Relaxed point defects in In3AlSb4 (P-43m)

Each is one defect in a periodic cell, named by the atoms that it adds and removes. Nearby atoms may have rearranged, and its site needn't be the most stable one. Unless it was free, the lattice is the bulk crystal's, which may come from another functional.

Hf in place of one In atom (Al6HfIn17Sb24, charge -1, atomic moments summing to 1.1 μB), relaxed in r2SCAN+rVV10:
48
Lattice="6.4271 -6.4271 6.4271 6.4271 -6.4271 -6.4271 6.4271 12.8542 0" pbc="T T T"
Sb 7.934 -4.885 -4.873
Sb 11.297 4.867 -4.884
In 9.63 -6.433 -3.239
Hf 6.422 -3.21 -3.21
In 12.842 -3.183 -3.216
In 9.625 -0.022 -3.198
In 6.437 3.198 -3.213
In 12.851 3.224 -3.206
In 9.66 6.428 -3.196
Sb 11.293 -4.861 -1.581
Sb 1.571 -1.573 -1.57
Sb 14.408 -1.542 -1.552
Sb 11.301 1.547 -1.559
Sb 7.977 4.873 -1.555
Sb 7.979 -7.977 -1.545
Sb 4.926 -4.895 -1.544
Sb 7.935 -1.548 -1.538
Sb 4.886 1.547 -1.545
In 9.667 -9.621 -0.012
Al 12.844 -6.399 -0.032
In 9.633 -3.204 -0.016
In 16.069 -3.218 -0.01
Al 6.439 0.019 0.038
Al 12.859 0.007 0.006
In 3.193 3.177 -0.004
In 9.64 3.209 -0.012
Al 6.42 6.423 0.005
Al 12.853 6.403 0.039
In 9.657 9.609 -0.016
Sb 11.34 -7.967 1.538
Sb 14.419 -4.878 1.544
Sb 14.434 1.546 1.541
Sb 4.857 4.875 1.537
Sb 7.988 -4.872 1.561
Sb 4.873 -1.561 1.551
Sb 11.313 -1.565 1.551
Sb 7.984 1.58 1.578
Sb 11.303 4.84 1.572
Sb 7.97 7.985 1.557
In 9.658 -6.43 3.197
In 6.429 -3.213 3.212
In 9.644 -0.014 3.202
In 12.877 3.184 3.211
In 9.64 6.427 3.2
Sb 7.982 -1.551 4.87
Sb 11.304 1.541 4.867
Sb 11.307 7.967 4.862
Al 12.869 6.397 6.401

Hf in place of one In atom (Al6HfIn17Sb24, charge -3, atomic moments summing to 1.1 μB), relaxed in r2SCAN+rVV10:
48
Lattice="6.4271 -6.4271 6.4271 6.4271 -6.4271 -6.4271 6.4271 12.8542 0" pbc="T T T"
Sb 11.29 4.876 -4.876
Sb 7.881 -4.889 -4.796
In 9.625 -6.462 -3.25
Hf 6.336 -3.117 -3.326
In 12.825 -3.15 -3.233
In 9.623 -0.059 -3.203
In 6.472 3.202 -3.192
In 12.822 3.216 -3.182
In 9.692 6.472 -3.161
Sb 5.058 -4.858 -1.602
Sb 11.279 -4.848 -1.615
Sb 7.892 -1.598 -1.609
Sb 14.381 -1.545 -1.509
Sb 4.906 1.537 -1.544
Sb 11.281 1.526 -1.525
Sb 8.01 4.886 -1.525
Sb 14.389 4.875 -1.542
Sb 8.007 11.255 -1.533
Al 12.856 -6.35 -0.071
In 9.67 -9.636 -0.046
In 9.618 -3.185 -0.039
In 16.088 -3.223 -0.009
Al 6.463 -0.014 0.011
In 3.172 3.109 0.031
In 9.641 3.193 0.031
Al 6.439 6.434 0.008
In 9.705 9.528 -0.033
Al 6.455 12.822 -0.013
Al 12.849 0.008 0.051
Al 12.857 6.406 0.053
Sb 11.268 -7.861 1.459
Sb 14.43 -4.878 1.536
Sb 4.875 -1.564 1.514
Sb 14.448 1.553 1.531
Sb 4.85 4.882 1.486
Sb 8 -4.871 1.57
Sb 11.315 -1.577 1.583
Sb 7.962 1.568 1.589
Sb 11.296 4.847 1.591
Sb 7.967 7.986 1.594
In 9.641 -6.44 3.243
In 6.437 -3.188 3.179
In 9.637 -0.019 3.221
In 12.892 3.189 3.206
In 9.623 6.405 3.245
Sb 4.907 -4.891 4.841
Sb 7.986 -1.564 4.889
Sb 11.324 1.54 4.861

Hf in place of one In atom (Al6HfIn17Sb24, charge -2, atomic moments summing to 0.7 μB), relaxed in r2SCAN+rVV10:
48
Lattice="6.4271 -6.4271 6.4271 6.4271 -6.4271 -6.4271 6.4271 12.8542 0" pbc="T T T"
Sb 11.297 4.872 -4.889
Sb 7.907 -4.896 -4.842
In 9.63 -6.442 -3.24
Hf 6.417 -3.205 -3.2
In 12.841 -3.17 -3.22
In 9.639 -0.034 -3.216
In 6.448 3.187 -3.204
In 12.84 3.231 -3.195
In 9.649 6.439 -3.209
Sb 4.942 -4.911 -1.555
Sb 11.297 -4.863 -1.593
Sb 7.927 -1.533 -1.553
Sb 11.294 1.543 -1.552
Sb 7.978 -7.978 -1.539
Sb 14.398 -1.543 -1.53
Sb 4.888 1.548 -1.538
Sb 7.978 4.88 -1.549
In 9.691 -9.602 -0.012
Al 12.846 -6.393 -0.041
In 9.63 -3.196 -0.032
In 16.072 -3.216 -0.004
Al 6.439 0.018 0.045
Al 12.849 0.007 0.015
In 3.169 3.155 0.003
In 9.637 3.208 -0.013
Al 6.428 6.427 0.01
Al 12.857 6.4 0.049
In 9.66 9.596 -0.03
Sb 14.423 -4.881 1.536
Sb 4.871 -1.563 1.542
Sb 14.436 1.554 1.511
Sb 4.859 4.867 1.506
Sb 11.359 -7.947 1.56
Sb 7.991 -4.869 1.558
Sb 11.314 -1.574 1.564
Sb 7.985 1.58 1.582
Sb 11.3 4.839 1.574
Sb 7.971 7.99 1.573
In 9.657 -6.425 3.202
In 6.429 -3.212 3.198
In 9.646 -0.012 3.212
In 12.879 3.172 3.202
In 9.636 6.417 3.213
Sb 14.42 4.854 4.847
Sb 4.886 -4.888 4.853
Sb 7.978 -1.552 4.865
Sb 11.31 1.544 4.879
Al 12.87 6.396 6.393

Hf in place of one In atom (Al6HfIn17Sb24, atomic moments summing to 0.6 μB), relaxed in r2SCAN+rVV10:
48
Lattice="6.4271 -6.4271 6.4271 6.4271 -6.4271 -6.4271 6.4271 12.8542 0" pbc="T T T"
Sb 7.939 -4.878 -4.892
Sb 11.304 4.862 -4.878
In 9.629 -6.43 -3.214
Hf 6.424 -3.21 -3.203
In 12.855 -3.193 -3.209
In 9.639 -0.011 -3.229
In 6.438 3.213 -3.212
In 12.851 3.206 -3.209
In 9.648 6.424 -3.226
Sb 11.293 -4.856 -1.574
Sb 11.299 1.534 -1.554
Sb 7.985 4.883 -1.552
Sb 14.396 4.874 -1.551
Sb 7.995 11.278 -1.568
Sb 4.909 -4.899 -1.534
Sb 7.951 -1.536 -1.533
Sb 14.412 -1.547 -1.548
Sb 4.89 1.552 -1.55
In 9.657 -9.639 -0.029
Al 12.856 -6.401 -0.034
In 9.64 -3.213 0
In 16.071 -3.217 -0.008
Al 6.43 0.027 0.043
Al 12.864 -0.002 0.006
In 3.2 3.201 -0.022
In 9.643 3.208 -0.015
Al 6.418 6.425 0.003
Al 12.855 6.395 0.045
In 9.647 9.628 0.001
Sb 11.338 -7.978 1.526
Sb 14.412 -4.87 1.547
Sb 14.424 1.558 1.542
Sb 4.866 4.861 1.541
Sb 7.995 -4.882 1.564
Sb 4.866 -1.551 1.563
Sb 11.31 -1.559 1.552
Sb 7.988 1.579 1.572
Sb 11.299 4.839 1.572
Sb 7.975 7.976 1.553
In 9.658 -6.433 3.215
In 6.43 -3.217 3.214
In 9.648 -0.003 3.198
In 12.864 3.188 3.217
In 9.636 6.417 3.199
Sb 7.984 -1.544 4.858
Sb 11.301 1.542 4.872
Sb 11.303 7.961 4.854
Al 12.856 6.396 6.397

Hf in place of one In atom (Al12HfIn35Sb48, charge +1), relaxed in r2SCAN+rVV10:
96
Lattice="6.4271 12.8542 6.4271 6.4271 6.4271 -12.8542 -6.4271 12.8542 -6.4271" pbc="T T T"
Sb 1.525 20.843 -17.732
In 3.225 19.276 -16.049
Sb 1.558 17.721 -14.409
Sb 4.87 27.255 -14.391
In -3.207 16.059 -12.853
In 3.225 16.062 -12.851
Al 0.003 12.841 -12.842
Al 0.021 19.246 -12.825
Al 6.423 19.275 -12.847
In 3.221 22.481 -12.839
Sb 4.916 11.283 -11.276
Sb 1.556 14.405 -11.303
Sb 7.971 14.422 -11.307
Sb -1.557 17.718 -11.289
Sb 4.864 17.736 -11.297
Sb 1.543 20.838 -11.296
Sb 4.863 24.167 -11.296
Hf 6.431 9.623 -9.629
In 3.211 12.873 -9.616
In 0.002 16.062 -9.621
In 6.425 16.077 -9.639
In 3.215 19.288 -9.632
In 9.629 19.289 -9.646
In -0.001 22.49 -9.625
In 6.422 22.487 -9.636
In 3.209 25.717 -9.63
In 6.429 28.909 -9.634
Sb 4.905 7.98 -7.967
Sb 1.546 11.303 -7.989
Sb 7.944 11.303 -7.996
Sb -1.564 14.398 -7.97
Sb 4.883 14.42 -7.972
Sb 1.551 17.736 -7.979
Sb 7.983 17.734 -7.983
Sb 4.877 20.834 -7.969
Sb 1.553 24.159 -7.979
Sb 7.984 24.169 -7.985
Sb 4.885 27.256 -7.969
Al 0.002 6.422 -6.424
In 3.207 9.669 -6.413
Al -0.001 12.849 -6.42
Al 6.408 12.868 -6.399
In -3.204 16.094 -6.443
In 3.21 16.073 -6.424
In 9.633 16.067 -6.426
Al 0.001 19.277 -6.417
Al 6.43 19.272 -6.425
Al 12.833 19.255 -6.443
In 3.212 22.493 -6.423
In 9.631 22.482 -6.442
Sb 1.558 7.984 -4.885
Sb -1.562 11.303 -4.875
Sb 4.872 11.307 -4.854
Sb 1.548 14.411 -4.883
Sb 7.976 14.415 -4.871
Sb -1.555 17.727 -4.865
Sb 4.87 17.736 -4.872
Sb 11.3 17.722 -4.867
Sb 1.546 20.841 -4.873
Sb 7.97 20.846 -4.877
Sb 4.866 24.16 -4.866
In -3.209 6.437 -3.216
In 3.224 6.439 -3.212
In 0.01 9.65 -3.215
In 3.208 12.871 -3.206
In 0.006 16.063 -3.211
In 6.425 16.077 -3.207
In 3.213 19.291 -3.211
In 9.631 19.28 -3.233
In -0.013 22.488 -3.212
In 6.416 22.492 -3.21
In 3.201 25.714 -3.217
Sb 1.55 4.877 -1.573
Sb -1.54 7.98 -1.553
Sb 1.552 11.312 -1.554
Sb 1.554 17.734 -1.561
Sb 1.55 24.153 -1.559
Sb 4.877 7.98 -1.54
Sb -1.548 14.413 -1.55
Sb 4.883 14.411 -1.547
Sb 7.993 17.738 -1.549
Sb 4.879 20.834 -1.545
Al 0.024 6.434 -0.014
In 3.215 9.646 -0.003
Al 6.425 12.843 0.004
In 3.213 16.068 -0.004
Al 0.004 19.268 0.004
In 3.21 22.489 -0.001
Sb 1.543 14.417 1.544
Sb 7.971 14.411 1.543
Sb 1.547 20.837 1.548
Sb 4.865 11.306 1.559
Sb 4.869 17.735 1.551
In 3.221 6.45 3.194
In 6.422 16.064 3.204
Sb 4.875 14.408 4.869

Hf in place of one In atom (Al6HfIn17Sb24, charge +1), relaxed in HSE06:
48
Lattice="6.4271 -6.4271 6.4271 6.4271 -6.4271 -6.4271 6.4271 12.8542 0" pbc="T T T"
Sb 7.951 -4.87 -4.873
Sb 11.303 4.851 -4.869
In 9.654 -6.447 -3.198
Hf 6.427 -3.209 -3.196
In 9.661 0.013 -3.24
In 12.864 3.195 -3.216
In 9.627 6.404 -3.241
Sb 11.31 -4.874 -1.565
Sb 14.414 -1.553 -1.555
Sb 11.305 1.544 -1.551
Sb 4.876 1.559 -1.553
Sb 7.981 4.876 -1.551
Sb 14.413 4.862 -1.552
Sb 4.896 -4.895 -1.546
Sb 7.964 -1.536 -1.542
Al 12.885 -6.406 -0.017
In 9.663 -3.233 0.003
In 16.069 -3.219 -0.013
Al 6.407 0.029 0.03
Al 12.862 -0.005 -0.005
In 3.219 3.235 -0.016
In 9.642 3.21 -0.016
In 16.068 3.18 -0.017
Al 6.419 6.426 -0.007
Al 12.876 6.392 0.029
In 9.625 9.653 0.004
Sb 11.329 -7.986 1.546
Sb 11.303 -1.551 1.543
Sb 7.985 7.969 1.542
Sb 7.99 -4.876 1.551
Sb 14.41 -4.862 1.557
Sb 4.872 -1.559 1.556
Sb 7.992 1.56 1.555
Sb 14.402 1.554 1.556
Sb 4.884 4.864 1.554
Sb 11.295 4.858 1.553
In 9.633 -6.416 3.228
In 6.432 -3.219 3.22
In 12.853 -3.204 3.21
In 9.648 -0.002 3.2
In 6.443 3.216 3.213
In 12.844 3.205 3.215
In 9.637 6.416 3.201
Sb 7.985 -1.548 4.86
Sb 11.298 1.545 4.869
Sb 14.402 4.87 4.866
Sb 11.302 7.965 4.858
Al 12.826 6.401 6.414

Hf in place of one In atom (Al6HfIn17Sb24, charge -3, atomic moments summing to 1.2 μB), relaxed in HSE06:
48
Lattice="6.4271 -6.4271 6.4271 6.4271 -6.4271 -6.4271 6.4271 12.8542 0" pbc="T T T"
Sb 11.295 4.874 -4.878
Sb 7.887 -4.891 -4.811
In 9.622 -6.451 -3.251
Hf 6.352 -3.132 -3.321
In 12.823 -3.16 -3.23
In 9.621 -0.05 -3.203
In 6.469 3.197 -3.189
In 12.828 3.215 -3.183
In 9.69 6.468 -3.166
Sb 5.042 -4.856 -1.603
Sb 11.274 -4.844 -1.606
Sb 7.894 -1.592 -1.616
Sb 14.383 -1.547 -1.513
Sb 4.902 1.538 -1.542
Sb 11.286 1.532 -1.523
Sb 8.008 4.882 -1.524
Sb 14.39 4.876 -1.549
Sb 8.012 11.256 -1.545
Al 12.844 -6.359 -0.064
In 9.67 -9.63 -0.041
In 9.61 -3.175 -0.035
In 16.083 -3.223 -0.005
Al 6.464 -0.018 0.007
Al 12.853 0.006 0.049
In 3.172 3.12 0.028
In 9.642 3.195 0.035
Al 6.434 6.427 0.01
Al 12.854 6.412 0.042
In 9.704 9.535 -0.027
Al 6.458 12.82 -0.018
Sb 11.279 -7.877 1.474
Sb 14.421 -4.881 1.532
Sb 4.878 -1.561 1.519
Sb 14.448 1.556 1.53
Sb 4.847 4.879 1.496
Sb 7.997 -4.872 1.566
Sb 11.32 -1.575 1.587
Sb 7.963 1.567 1.588
Sb 11.3 4.85 1.588
Sb 7.966 7.979 1.592
In 9.649 -6.438 3.235
In 6.437 -3.192 3.177
In 9.64 -0.016 3.224
In 12.89 3.188 3.207
In 9.628 6.405 3.246
Sb 4.904 -4.888 4.845
Sb 7.982 -1.561 4.885
Sb 11.322 1.54 4.868
